Relaxed structures: Pnma SrZrO3(001) on Amm2 BaTiO3(010)

1 cell of SrZrO3(001) on 2 of BaTiO3(010), with [100] along [001]; the film is strained by −2.5% and −3.2% in the plane and +2.2% along its normal. The learned potential PET-MAD placed the film on the substrate, for up to three pairs of terminations. DFT then relaxed up to 6 Å on each side of the interface, with the rest of the substrate held and the rest of the film rigid, and the same atoms of each slab alone.

The interface (14 Ba, 84 O, 14 Sr, 14 Ti and 14 Zr atoms), relaxed in r2SCAN+rVV10:
140
Lattice="0 5.6833 0 -7.9432 0 0 0 0 53.76" pbc="T T F"
O -5.959 1.417 7.019
O -1.988 1.417 7.019
Ba -7.94 0.006 8.078
Ba -3.968 0.006 8.078
O -3.977 3.015 8.176
O -0.005 3.015 8.176
Ti -5.948 2.628 8.261
Ti -1.976 2.628 8.261
O -5.961 4.432 9.562
O -1.989 4.432 9.562
O -5.957 1.513 9.681
O -1.985 1.513 9.681
O -3.975 0.065 11.011
O -0.003 0.065 11.011
Ti -5.951 5.599 11.007
Ti -1.98 5.599 11.007
Ba -7.94 2.854 11.061
Ba -3.969 2.854 11.061
O -5.957 4.354 12.425
O -1.986 4.354 12.425
O -5.957 1.513 12.471
O -1.986 1.513 12.471
Ba -3.972 0.007 13.865
Ba 0 0.007 13.865
Ti -5.957 2.783 13.865
Ti -1.986 2.783 13.865
O -3.972 2.919 13.865
O 0 2.919 13.865
O -5.957 1.513 15.259
O -1.986 1.513 15.259
O -5.957 4.354 15.305
O -1.986 4.354 15.305
O -3.972 0.078 16.699
O 0 0.078 16.699
Ba -3.972 2.849 16.699
Ba 0 2.849 16.699
Ti -5.957 5.625 16.699
Ti -1.986 5.625 16.699
O -5.957 1.513 18.14
O -1.986 1.513 18.14
O -5.957 4.354 18.093
O -1.986 4.354 18.093
Ba -3.972 0.007 19.534
Ba 0 0.007 19.534
Ti -5.957 2.783 19.534
Ti -1.986 2.783 19.534
O -3.972 2.919 19.534
O 0 2.919 19.534
O -5.963 1.519 20.923
O -1.986 1.52 20.923
O -5.966 4.363 20.981
O -1.983 4.364 20.982
O -3.986 0.074 22.34
O -0.015 0.078 22.38
Ba -3.97 2.858 22.374
Ba 0 2.854 22.361
Ti -5.923 5.645 22.367
Ti -1.96 5.643 22.369
O -5.922 1.514 23.797
O -2.011 1.517 23.802
O -5.936 4.37 23.776
O -1.999 4.373 23.777
Ba -3.981 0.045 25.136
O -7.915 2.888 25.115
Ba -0.008 0.021 25.152
Ti -6.048 2.837 25.22
Ti -2.024 2.836 25.23
O -3.928 2.936 25.308
O -6.034 1.528 26.594
O -1.878 1.525 26.591
O -6.118 4.205 26.69
O -1.797 4.202 26.693
O -3.964 5.585 27.741
Sr -3.982 2.942 27.939
Sr -0.006 2.839 27.958
Zr -5.924 0.054 28.142
Zr -2.011 0.055 28.143
O -7.937 0.177 28.449
O -5.561 1.624 29.439
O -2.371 1.637 29.427
O -5.685 4.5 29.757
O -2.238 4.513 29.769
O -7.938 2.938 30.495
Sr -3.966 0.166 31.026
Zr -5.956 2.875 31.045
Zr -1.977 2.876 31.046
Sr -7.937 5.589 31.043
O -3.967 2.828 31.553
O -1.63 1.284 32.343
O -6.304 1.293 32.352
O -6.294 4.134 32.688
O -1.644 4.122 32.698
O -3.965 5.62 33.498
Zr -5.952 0.044 33.993
Zr -1.98 0.046 33.994
Sr -7.936 2.748 33.972
Sr -3.967 3.027 34.015
O -7.938 0.146 34.487
O -5.609 1.638 35.3
O -2.319 1.649 35.29
O -5.615 4.482 35.643
O -2.314 4.493 35.652
O -7.939 2.981 36.453
Sr -3.967 0.185 36.926
Zr -5.952 2.886 36.947
Zr -1.98 2.887 36.947
Sr -7.935 5.59 36.969
O -3.965 2.787 37.442
O -1.648 1.28 38.243
O -6.29 1.293 38.253
O -6.294 4.134 38.595
O -1.644 4.122 38.605
O -3.965 5.62 39.406
Zr -5.952 0.044 39.9
Zr -1.98 0.046 39.901
Sr -7.936 2.748 39.879
Sr -3.967 3.027 39.922
O -7.938 0.146 40.395
O -5.609 1.638 41.207
O -2.319 1.649 41.197
O -5.615 4.482 41.55
O -2.314 4.493 41.559
O -7.936 2.975 42.392
Sr -7.937 5.582 42.827
Sr -3.968 0.166 42.872
Zr -5.941 2.917 42.871
Zr -1.988 2.918 42.87
O -3.965 2.674 43.364
O -6.275 1.21 44.079
O -1.661 1.207 44.073
O -6.15 4.168 44.493
O -1.774 4.164 44.494
Zr -6.014 0.281 45.813
Zr -1.913 0.28 45.811
Sr -3.962 3.044 45.822
O -3.962 5.532 45.847
Sr -7.934 3.015 45.909
O -7.934 5.441 46.371
O -5.903 1.964 46.746
O -2.017 1.965 46.743

The strained slab of Pnma SrZrO3(001) alone (42 O, 14 Sr and 14 Zr atoms), relaxed in r2SCAN+rVV10:
70
Lattice="0 5.6833 0 -7.9432 0 0 0 0 33.6" pbc="T T F"
O -5.988 3.805 7.005
O -1.944 3.806 7.007
O -3.966 0.351 7.375
O -7.937 0.224 7.897
Sr -7.938 2.721 7.917
Sr -3.966 2.759 7.864
Zr -5.882 5.49 7.928
Zr -2.049 5.491 7.93
O -5.77 1.588 9.278
O -2.163 1.59 9.276
O -5.597 4.554 9.657
O -2.33 4.556 9.661
O -7.937 3.139 10.364
Sr -3.965 0.209 10.91
Zr -5.965 2.875 10.883
Zr -1.965 2.874 10.885
Sr -7.935 5.64 10.859
O -3.966 2.789 11.355
O -6.323 1.322 12.21
O -1.607 1.313 12.203
O -6.294 4.15 12.54
O -1.643 4.138 12.549
O -3.964 5.636 13.35
Zr -5.951 0.06 13.845
Zr -1.98 0.061 13.845
Sr -7.935 2.763 13.823
Sr -3.967 3.043 13.867
O -7.938 0.162 14.339
O -2.318 1.665 15.141
O -5.609 1.654 15.151
O -5.615 4.498 15.494
O -2.314 4.509 15.504
O -7.939 2.997 16.304
Sr -3.967 0.201 16.777
Zr -5.952 2.902 16.799
Zr -1.98 2.903 16.799
Sr -7.934 5.606 16.82
O -3.965 2.803 17.293
O -6.29 1.309 18.104
O -1.648 1.296 18.094
O -6.294 4.15 18.447
O -1.643 4.138 18.456
O -3.964 5.636 19.257
Sr -7.935 2.763 19.73
Zr -5.951 0.06 19.752
Zr -1.98 0.061 19.752
Sr -3.967 3.043 19.774
O -7.938 0.162 20.246
O -2.318 1.665 21.048
O -5.609 1.654 21.058
O -5.615 4.498 21.401
O -2.314 4.509 21.411
O -7.936 2.991 22.243
Sr -3.968 0.182 22.723
Zr -5.941 2.933 22.723
Zr -1.988 2.934 22.721
Sr -7.937 5.598 22.678
O -3.964 2.689 23.215
O -6.275 1.226 23.93
O -1.661 1.223 23.924
O -6.15 4.184 24.344
O -1.773 4.18 24.346
Zr -6.013 0.297 25.664
Zr -1.912 0.296 25.662
Sr -3.961 3.06 25.673
O -3.962 5.548 25.698
Sr -7.933 3.031 25.761
O -7.933 5.457 26.222
O -5.902 1.98 26.598
O -2.016 1.981 26.595

The interface (14 Ba, 84 O, 14 Sr, 14 Ti and 14 Zr atoms), relaxed in r2SCAN+rVV10:
140
Lattice="0 5.6833 0 -7.9432 0 0 0 0 53.76" pbc="T T F"
O -5.959 1.417 6.959
O -1.988 1.417 6.959
Ba -7.94 0.006 8.019
Ba -3.968 0.006 8.019
O -3.977 3.015 8.116
O -0.005 3.015 8.116
Ti -5.948 2.628 8.202
Ti -1.976 2.628 8.202
O -5.961 4.432 9.503
O -1.989 4.432 9.503
O -5.957 1.513 9.622
O -1.985 1.513 9.622
Ti -5.951 5.599 10.948
Ti -1.98 5.599 10.948
O -3.975 0.065 10.952
O -0.003 0.065 10.952
Ba -7.94 2.854 11.002
Ba -3.969 2.854 11.002
O -5.957 1.513 12.412
O -1.986 1.513 12.412
O -5.957 4.354 12.366
O -1.986 4.354 12.366
Ba -3.972 0.007 13.806
Ba 0 0.007 13.806
Ti -5.957 2.783 13.806
Ti -1.986 2.783 13.806
O -3.972 2.919 13.806
O 0 2.919 13.806
O -5.957 1.513 15.2
O -1.986 1.513 15.2
O -5.957 4.354 15.246
O -1.986 4.354 15.246
O -3.972 0.078 16.64
O 0 0.078 16.64
Ba -3.972 2.849 16.64
Ba 0 2.849 16.64
Ti -5.957 5.625 16.64
Ti -1.986 5.625 16.64
O -5.957 4.354 18.034
O -1.986 4.354 18.034
O -5.957 1.513 18.08
O -1.986 1.513 18.08
Ba -3.972 0.007 19.474
Ba 0 0.007 19.474
Ti -5.957 2.783 19.474
Ti -1.986 2.783 19.474
O -3.972 2.919 19.474
O 0 2.919 19.474
O -5.958 1.524 20.868
O -1.995 1.524 20.868
O -5.962 4.366 20.915
O -1.995 4.365 20.915
O -4.001 0.074 22.32
O -0.029 0.087 22.281
Ba -7.928 2.852 22.318
Ba -3.957 2.853 22.305
Ti -5.915 5.636 22.306
Ti -1.936 5.635 22.305
O -5.999 4.363 23.693
O -1.965 4.362 23.697
O -5.985 1.508 23.77
O -1.988 1.508 23.771
Ba -7.925 0.025 25.076
Ba -3.954 0.044 25.092
O -4.004 2.958 25.062
Ti -5.861 2.843 25.171
Ti -1.943 2.839 25.178
O -0.046 2.873 25.254
O -5.906 4.288 26.542
O -2.077 4.29 26.542
O -5.777 1.611 26.624
O -2.186 1.613 26.619
O -0.005 0.315 27.684
Sr -7.932 2.851 27.891
Sr -3.962 2.95 27.901
Zr -5.996 0.03 28.08
Zr -1.952 0.029 28.078
O -3.976 5.678 28.378
O -6.375 4.194 29.389
O -1.577 4.189 29.383
O -6.207 1.315 29.7
O -1.748 1.311 29.701
O -3.975 2.92 30.436
Sr -3.973 0.216 30.977
Zr -5.957 2.931 30.993
Zr -1.992 2.93 30.99
Sr -0.003 5.659 30.971
O -0.004 2.976 31.496
O -5.615 4.532 32.289
O -2.334 4.524 32.295
O -5.624 1.694 32.642
O -2.332 1.682 32.632
O -0.002 0.196 33.442
Zr -5.961 0.087 33.938
Zr -1.989 0.089 33.937
Sr -3.973 3.069 33.916
Sr -0.004 2.789 33.959
O -3.976 5.67 34.431
O -6.299 4.167 35.234
O -1.647 4.178 35.243
O -6.295 1.323 35.596
O -1.653 1.334 35.587
O -3.976 2.835 36.397
Sr -3.972 0.226 36.913
Zr -5.961 2.929 36.891
Zr -1.99 2.93 36.891
Sr -0.005 5.631 36.87
O -0.003 3.029 37.386
O -5.629 4.536 38.187
O -2.328 4.524 38.197
O -5.624 1.694 38.549
O -2.332 1.682 38.539
O -0.002 0.196 39.349
Zr -5.961 0.087 39.845
Zr -1.989 0.089 39.844
Sr -3.973 3.069 39.823
Sr -0.004 2.789 39.866
O -3.976 5.67 40.339
O -6.299 4.167 41.141
O -1.647 4.178 41.151
O -6.295 1.323 41.503
O -1.653 1.334 41.494
O -3.979 2.936 42.296
Sr -3.939 0.141 42.777
Zr -5.953 2.882 42.81
Zr -1.994 2.953 42.798
Sr -0.006 5.662 42.833
O -0.003 2.989 43.27
O -5.711 4.628 43.985
O -2.401 1.462 44.184
O -2.237 4.369 44.319
O -5.66 1.714 44.516
O 0 0.164 45.598
Sr -7.927 2.925 45.727
Zr -5.899 5.564 45.725
Zr -2.049 0.39 45.789
Sr -3.937 3.018 45.869
O -3.952 5.683 46.315
O -6.054 3.9 46.717
O -1.914 2.043 46.809

The strained slab of Pnma SrZrO3(001) alone (42 O, 14 Sr and 14 Zr atoms), relaxed in r2SCAN+rVV10:
70
Lattice="0 5.6833 0 -7.9432 0 0 0 0 33.6" pbc="T T F"
O -5.936 3.779 6.932
O -2.009 3.779 6.935
O -0.002 0.402 7.33
O -3.974 0.202 7.836
Zr -6.04 5.469 7.842
Zr -1.908 5.471 7.842
Sr -3.973 2.719 7.861
Sr -0.001 2.774 7.963
O -6.084 1.477 9.381
O -1.863 1.483 9.375
O -6.434 4.447 9.486
O -1.523 4.454 9.491
O -3.975 3.167 10.295
Sr -3.971 0.113 10.782
Sr 0 0.159 10.855
Zr -5.944 2.943 10.862
Zr -2.005 2.942 10.86
O -0.004 2.816 11.296
O -5.619 4.516 12.204
O -2.331 4.505 12.213
O -5.625 1.707 12.507
O -2.332 1.695 12.497
O -0.003 0.209 13.307
Zr -5.962 0.1 13.803
Zr -1.99 0.102 13.802
Sr -0.005 2.801 13.824
Sr -3.974 3.081 13.781
O -3.977 0 14.296
O -6.3 4.179 15.099
O -1.647 4.191 15.108
O -6.296 1.336 15.461
O -1.654 1.347 15.452
O -3.977 2.848 16.262
Sr -0.006 5.644 16.734
Sr -3.973 0.239 16.778
Zr -5.962 2.942 16.756
Zr -1.991 2.943 16.756
O -0.004 3.042 17.251
O -5.63 4.548 18.052
O -2.329 4.536 18.062
O -5.625 1.707 18.414
O -2.332 1.695 18.404
O -0.003 0.209 19.214
Zr -5.962 0.1 19.71
Zr -1.99 0.102 19.709
Sr -0.005 2.801 19.731
Sr -3.974 3.081 19.688
O -3.977 0 20.203
O -6.3 4.179 21.006
O -1.647 4.191 21.015
O -6.296 1.336 21.368
O -1.654 1.347 21.359
O -3.979 2.949 22.161
Sr -3.94 0.153 22.641
Zr -5.954 2.894 22.675
Zr -1.994 2.966 22.663
Sr -0.007 5.675 22.697
O -0.004 3.001 23.135
O -5.711 4.64 23.85
O -2.402 1.474 24.048
O -2.238 4.381 24.184
O -5.661 1.726 24.381
O -0.001 0.177 25.463
Sr -7.928 2.938 25.592
Zr -5.899 5.577 25.59
Zr -2.05 0.403 25.654
Sr -3.938 3.03 25.734
O -3.953 0.012 26.18
O -6.055 3.912 26.582
O -1.915 2.055 26.674
